Relaxed structures: P42/mnm MgSb2O6(001) on P43212 ZnP2(001)

5 cells of MgSb2O6(001) on 4 of ZnP2(001), with [2-10] along [100]; the film is strained by −3.1% and −3.1% in the plane and +2.3% along its normal. The learned potential PET-MAD placed the film on the substrate, for up to three pairs of terminations. DFT then relaxed up to 6 Å on each side of the interface, with the rest of the substrate held and the rest of the film rigid, and the same atoms of each slab alone.

The interface (20 Mg, 120 O, 64 P, 40 Sb and 32 Zn atoms), relaxed in r2SCAN+rVV10:
276
Lattice="10.0732 0 0 0 10.0732 0 0 0 50.4" pbc="T T F"
P 3.63 1.012 7.053
P 8.667 1.012 7.053
P 3.63 6.048 7.053
P 8.667 6.048 7.053
Zn 2.032 4.403 7.46
Zn 7.069 4.403 7.46
Zn 2.032 9.44 7.46
Zn 7.069 9.44 7.46
P 0.034 0.035 8.447
P 5.071 0.035 8.447
P 2.632 2.392 8.402
P 7.668 2.392 8.402
P 0.034 5.072 8.447
P 5.071 5.072 8.447
P 2.632 7.429 8.402
P 7.668 7.429 8.402
P 0.971 1.59 9.645
P 6.008 1.59 9.645
P 0.971 6.626 9.645
P 6.008 6.626 9.645
Zn 4.339 3.268 9.792
Zn 9.375 3.268 9.792
Zn 4.339 8.305 9.792
Zn 9.375 8.305 9.792
Zn 1.743 0.681 11.645
Zn 6.78 0.681 11.645
Zn 1.743 5.718 11.645
Zn 6.78 5.718 11.645
P 3.431 4.037 11.799
P 8.468 4.037 11.799
P 3.431 9.074 11.799
P 8.468 9.074 11.799
P 2.56 2.422 13.027
P 7.597 2.422 13.027
P 4.995 4.94 12.993
P 10.032 4.94 12.993
P 2.56 7.459 13.027
P 7.597 7.459 13.027
P 4.995 9.977 12.993
P 10.032 9.977 12.993
P 4.124 1.519 14.221
P 9.161 1.519 14.221
P 4.124 6.556 14.221
P 9.161 6.556 14.221
Zn 0.775 3.2 14.375
Zn 5.811 3.2 14.375
Zn 0.775 8.236 14.375
Zn 5.811 8.236 14.375
Zn 3.2 0.775 16.236
Zn 8.236 0.775 16.236
Zn 3.2 5.811 16.236
Zn 8.236 5.811 16.236
P 1.519 4.124 16.39
P 6.556 4.124 16.39
P 1.519 9.161 16.39
P 6.556 9.161 16.39
P 2.422 2.56 17.584
P 7.459 2.56 17.584
P 4.94 4.995 17.619
P 9.977 4.995 17.619
P 2.422 7.597 17.584
P 7.459 7.597 17.584
P 4.94 10.032 17.619
P 9.977 10.032 17.619
P 4.052 3.42 18.792
P 9.072 3.438 18.838
P 4.056 8.455 18.82
P 9.05 8.478 18.83
Zn 0.673 1.744 18.938
Zn 5.733 1.732 19
Zn 0.662 6.783 18.973
Zn 5.734 6.774 18.958
Zn 3.238 4.368 20.73
Zn 8.225 9.394 20.83
P 1.613 0.873 20.87
Zn 8.361 4.335 20.907
Zn 3.349 9.307 20.886
P 1.508 5.959 20.985
P 6.638 6.055 20.985
P 6.564 1.024 21.095
P 2.491 2.541 21.993
P 0.018 0.004 22.068
P 5.019 5.137 22.106
P 2.403 7.583 22.19
P 7.563 2.588 22.308
P 0.012 5.137 22.343
P 7.417 7.674 22.259
P 5.017 0.109 22.364
P 1.006 3.407 23.249
P 5.757 3.437 23.241
P 0.703 8.353 23.194
P 5.787 8.463 23.547
Zn 9.568 1.667 23.56
Zn 4.035 1.93 23.599
Zn 4.05 6.801 23.602
Zn 8.801 6.756 23.918
O 6.091 3.876 24.725
O 6.341 8.87 24.937
O 7.955 5.607 25.339
O 8.81 8.268 25.325
O 9.498 1.235 25.425
O 3.579 2.711 25.391
O 4.399 6.155 25.395
O 0.154 4.38 25.63
O 2.084 7.107 25.592
Sb 1.89 3.704 25.706
Sb 7.667 1.64 25.829
Sb 6.14 5.571 25.804
Sb 0.58 8.203 25.822
Sb 3.666 9.675 25.76
O 1.736 9.978 25.76
Mg 7.495 8.514 26.961
Mg 9.095 4.835 27.135
Mg 0.72 0.833 27.211
O 4.332 0.803 27.225
Mg 4.682 2.73 27.219
O 2.594 4.747 27.239
Mg 3.111 6.632 27.199
O 9.841 6.676 27.241
O 1.576 2.53 27.273
O 8.238 2.885 27.289
O 5.702 4.443 27.315
O 6.399 6.872 27.276
O 3.661 8.508 27.343
O 7.63 0.399 27.357
O 0.252 9.067 27.535
O 2.175 0.319 28.895
O 9.833 1.18 28.938
Sb 7.965 1.681 28.878
O 6.104 2.223 28.86
O 3.78 3.057 28.938
Sb 1.957 3.686 28.864
O 0.135 4.315 28.857
O 7.897 5.163 28.861
Sb 6.048 5.717 28.888
O 4.203 6.265 28.897
O 1.85 7.085 28.888
Sb 10.059 7.668 28.885
O 8.193 8.241 28.914
O 5.834 9.11 28.906
Sb 4.014 9.734 28.873
O 7.636 0.487 30.398
Sb 0.981 0.657 30.432
O 4.383 0.84 30.414
O 1.557 2.516 30.397
Sb 5.005 2.665 30.448
O 8.338 2.895 30.386
O 5.655 4.49 30.378
Sb 9.036 4.693 30.438
O 2.375 4.871 30.383
O 9.689 6.505 30.427
Sb 2.995 6.709 30.439
O 6.399 6.878 30.419
O 3.599 8.542 30.395
Sb 7.011 8.723 30.424
O 0.36 8.898 30.395
O 2.141 0.279 32.009
O 9.883 1.044 32.007
Mg 8.026 1.668 32.008
O 6.17 2.293 32.009
O 3.838 3.059 32.007
Mg 1.982 3.682 32.008
O 0.126 4.308 32.009
O 7.868 5.073 32.007
Mg 6.012 5.697 32.008
O 4.156 6.323 32.009
O 1.824 7.088 32.007
Mg 10.041 7.712 32.008
O 8.185 8.337 32.009
O 5.853 9.103 32.007
Mg 3.997 9.726 32.008
O 7.633 0.487 33.63
Sb 0.975 0.661 33.575
O 4.392 0.835 33.63
O 1.589 2.501 33.63
Sb 5.004 2.676 33.575
O 8.422 2.85 33.63
O 5.619 4.516 33.63
Sb 9.034 4.691 33.575
O 2.378 4.864 33.63
O 9.648 6.53 33.63
Sb 2.99 6.705 33.575
O 6.407 6.879 33.63
O 3.604 8.545 33.63
Sb 7.019 8.72 33.575
O 0.363 8.894 33.63
O 2.157 0.267 35.119
O 9.867 1.055 35.119
O 6.186 2.282 35.119
O 3.823 3.07 35.119
O 0.142 4.296 35.119
O 7.852 5.085 35.119
O 4.171 6.311 35.119
O 1.808 7.099 35.119
O 8.201 8.325 35.119
O 5.838 9.114 35.119
Sb 8.027 1.669 35.174
Sb 1.983 3.683 35.174
Sb 6.012 5.698 35.174
Sb 10.042 7.712 35.174
Sb 3.998 9.727 35.174
O 7.642 0.503 36.741
Mg 0.976 0.661 36.741
O 4.382 0.819 36.741
O 1.598 2.518 36.741
Mg 5.005 2.676 36.741
O 8.411 2.834 36.741
O 5.628 4.532 36.741
Mg 9.035 4.69 36.741
O 2.368 4.848 36.741
O 9.657 6.547 36.741
Mg 2.991 6.705 36.741
O 6.397 6.863 36.741
O 3.613 8.562 36.741
Mg 7.02 8.72 36.741
O 0.353 8.878 36.741
O 2.159 0.264 38.34
O 9.865 1.058 38.34
Sb 8.028 1.668 38.323
O 6.189 2.278 38.34
O 3.821 3.072 38.34
Sb 1.984 3.683 38.323
O 0.145 4.293 38.34
O 7.851 5.087 38.34
Sb 6.013 5.698 38.323
O 4.174 6.308 38.34
O 1.807 7.102 38.34
Sb 10.042 7.712 38.323
O 8.203 8.322 38.34
O 5.836 9.116 38.34
Sb 3.998 9.727 38.323
O 7.635 0.487 39.872
Sb 0.976 0.66 39.859
O 4.391 0.834 39.873
O 1.591 2.502 39.872
Sb 5.006 2.675 39.859
O 8.42 2.849 39.873
O 5.62 4.516 39.872
Sb 9.035 4.69 39.859
O 2.376 4.863 39.873
O 9.65 6.531 39.872
Sb 2.991 6.704 39.859
O 6.405 6.878 39.873
O 3.606 8.546 39.872
Sb 7.02 8.719 39.859
O 0.361 8.893 39.873
O 2.171 0.262 41.413
O 9.853 1.06 41.412
O 6.2 2.277 41.413
O 3.809 3.074 41.412
O 0.156 4.292 41.413
O 7.838 5.089 41.412
O 4.186 6.306 41.413
O 1.794 7.104 41.412
O 8.215 8.321 41.413
O 5.824 9.118 41.412
Mg 8.026 1.667 41.703
Mg 1.982 3.682 41.703
Mg 6.012 5.697 41.703
Mg 10.041 7.711 41.703
Mg 3.997 9.726 41.703
Sb 0.975 0.66 42.911
Sb 5.004 2.675 42.911
Sb 9.033 4.689 42.911
Sb 2.989 6.704 42.911
Sb 7.018 8.719 42.911
O 7.589 0.352 43.363
O 4.437 0.966 43.361
O 1.545 2.366 43.363
O 8.466 2.981 43.361
O 5.574 4.381 43.363
O 2.422 4.996 43.361
O 9.604 6.396 43.363
O 6.451 7.01 43.361
O 3.56 8.41 43.363
O 0.407 9.025 43.361

The strained slab of P42/mnm MgSb2O6(001) alone (20 Mg, 120 O and 40 Sb atoms), relaxed in r2SCAN+rVV10:
180
Lattice="10.0732 0 0 0 10.0732 0 0 0 32" pbc="T T F"
O 2.273 0.213 7.021
O 9.701 1.094 7.021
O 6.302 2.228 7.021
O 3.657 3.109 7.021
O 0.258 4.243 7.021
O 7.686 5.123 7.021
O 4.288 6.257 7.021
O 1.642 7.138 7.021
O 8.317 8.272 7.021
O 5.671 9.152 7.021
Sb 8.002 1.661 7.471
Sb 1.958 3.676 7.472
Sb 5.987 5.69 7.471
Sb 10.016 7.705 7.472
Sb 3.972 9.72 7.471
Mg 0.95 0.654 8.691
Mg 4.979 2.669 8.691
Mg 9.009 4.683 8.691
Mg 2.965 6.698 8.691
Mg 6.994 8.713 8.691
O 7.603 0.47 8.964
O 4.37 0.839 8.964
O 1.559 2.484 8.964
O 8.4 2.853 8.964
O 5.588 4.499 8.964
O 2.356 4.868 8.964
O 9.617 6.513 8.964
O 6.385 6.882 8.964
O 3.573 8.528 8.964
O 0.341 8.897 8.964
O 2.134 0.262 10.51
O 9.838 1.046 10.51
Sb 8.001 1.662 10.525
O 6.164 2.277 10.51
O 3.794 3.061 10.51
Sb 1.957 3.676 10.525
O 0.12 4.291 10.511
O 7.823 5.076 10.51
Sb 5.986 5.691 10.525
O 4.149 6.306 10.51
O 1.779 7.09 10.51
Sb 10.015 7.706 10.525
O 8.178 8.321 10.511
O 5.809 9.105 10.51
Sb 3.972 9.72 10.525
O 7.601 0.476 12.034
O 4.37 0.834 12.034
O 1.557 2.49 12.034
O 8.399 2.848 12.034
O 5.587 4.505 12.034
O 2.356 4.863 12.034
O 9.616 6.52 12.034
O 6.385 6.877 12.034
O 3.572 8.534 12.034
O 0.341 8.892 12.034
Sb 0.949 0.655 12.056
Sb 4.979 2.669 12.056
Sb 9.008 4.684 12.056
Sb 2.964 6.699 12.056
Sb 6.993 8.713 12.056
O 2.115 0.273 13.634
O 9.856 1.038 13.633
Mg 8 1.662 13.633
O 6.144 2.287 13.634
O 3.812 3.053 13.633
Mg 1.956 3.676 13.633
O 0.1 4.302 13.634
O 7.841 5.067 13.633
Mg 5.985 5.691 13.633
O 4.129 6.317 13.634
O 1.798 7.082 13.633
Mg 10.015 7.706 13.633
O 8.159 8.331 13.634
O 5.827 9.097 13.633
Mg 3.971 9.72 13.633
Sb 0.949 0.655 15.2
Sb 4.978 2.67 15.2
Sb 9.007 4.685 15.2
Sb 2.963 6.699 15.2
Sb 6.992 8.714 15.2
O 7.607 0.481 15.255
O 4.366 0.829 15.255
O 1.563 2.495 15.255
O 8.395 2.844 15.255
O 5.592 4.51 15.255
O 2.352 4.859 15.255
O 9.622 6.525 15.255
O 6.381 6.873 15.255
O 3.578 8.539 15.255
O 0.337 8.888 15.255
O 2.13 0.261 16.745
O 9.841 1.049 16.745
O 6.16 2.276 16.745
O 3.797 3.064 16.745
O 0.116 4.29 16.745
O 7.826 5.079 16.745
O 4.145 6.305 16.745
O 1.782 7.093 16.745
O 8.174 8.32 16.745
O 5.811 9.108 16.745
Sb 8.001 1.663 16.8
Sb 1.957 3.677 16.8
Sb 5.986 5.692 16.8
Sb 10.015 7.707 16.8
Sb 3.971 9.721 16.8
O 7.616 0.497 18.366
Mg 0.95 0.655 18.366
O 4.356 0.813 18.367
O 1.572 2.512 18.366
Mg 4.979 2.67 18.366
O 8.385 2.828 18.367
O 5.601 4.526 18.366
Mg 9.008 4.684 18.366
O 2.341 4.843 18.367
O 9.63 6.541 18.366
Mg 2.964 6.699 18.366
O 6.37 6.857 18.367
O 3.587 8.556 18.366
Mg 6.994 8.714 18.366
O 0.327 8.872 18.367
Sb 8.001 1.662 19.948
Sb 1.957 3.677 19.948
Sb 5.987 5.692 19.948
Sb 10.016 7.706 19.948
Sb 3.972 9.721 19.948
O 2.133 0.258 19.965
O 9.839 1.052 19.965
O 6.162 2.272 19.965
O 3.795 3.066 19.965
O 0.118 4.287 19.965
O 7.824 5.081 19.965
O 4.148 6.302 19.965
O 1.78 7.096 19.965
O 8.177 8.316 19.965
O 5.81 9.11 19.965
O 7.609 0.481 21.497
Sb 0.95 0.654 21.484
O 4.364 0.828 21.498
O 1.565 2.496 21.497
Sb 4.979 2.669 21.484
O 8.394 2.843 21.498
O 5.594 4.511 21.497
Sb 9.009 4.684 21.484
O 2.35 4.857 21.498
O 9.623 6.525 21.497
Sb 2.965 6.698 21.484
O 6.379 6.872 21.498
O 3.579 8.54 21.497
Sb 6.994 8.713 21.484
O 0.335 8.887 21.498
O 2.145 0.256 23.038
O 9.827 1.054 23.038
O 6.174 2.271 23.038
O 3.783 3.068 23.038
O 0.13 4.286 23.038
O 7.812 5.083 23.038
O 4.159 6.3 23.038
O 1.768 7.098 23.038
O 8.189 8.315 23.038
O 5.797 9.112 23.038
Mg 8 1.661 23.328
Mg 1.956 3.676 23.328
Mg 5.985 5.691 23.328
Mg 10.015 7.705 23.328
Mg 3.971 9.72 23.328
Sb 0.948 0.654 24.536
Sb 4.978 2.669 24.536
Sb 9.007 4.684 24.536
Sb 2.963 6.698 24.536
Sb 6.992 8.713 24.536
O 7.563 0.346 24.988
O 4.41 0.961 24.986
O 1.519 2.36 24.988
O 8.44 2.975 24.986
O 5.548 4.375 24.988
O 2.396 4.99 24.986
O 9.577 6.39 24.988
O 6.425 7.005 24.986
O 3.534 8.404 24.988
O 0.381 9.019 24.986
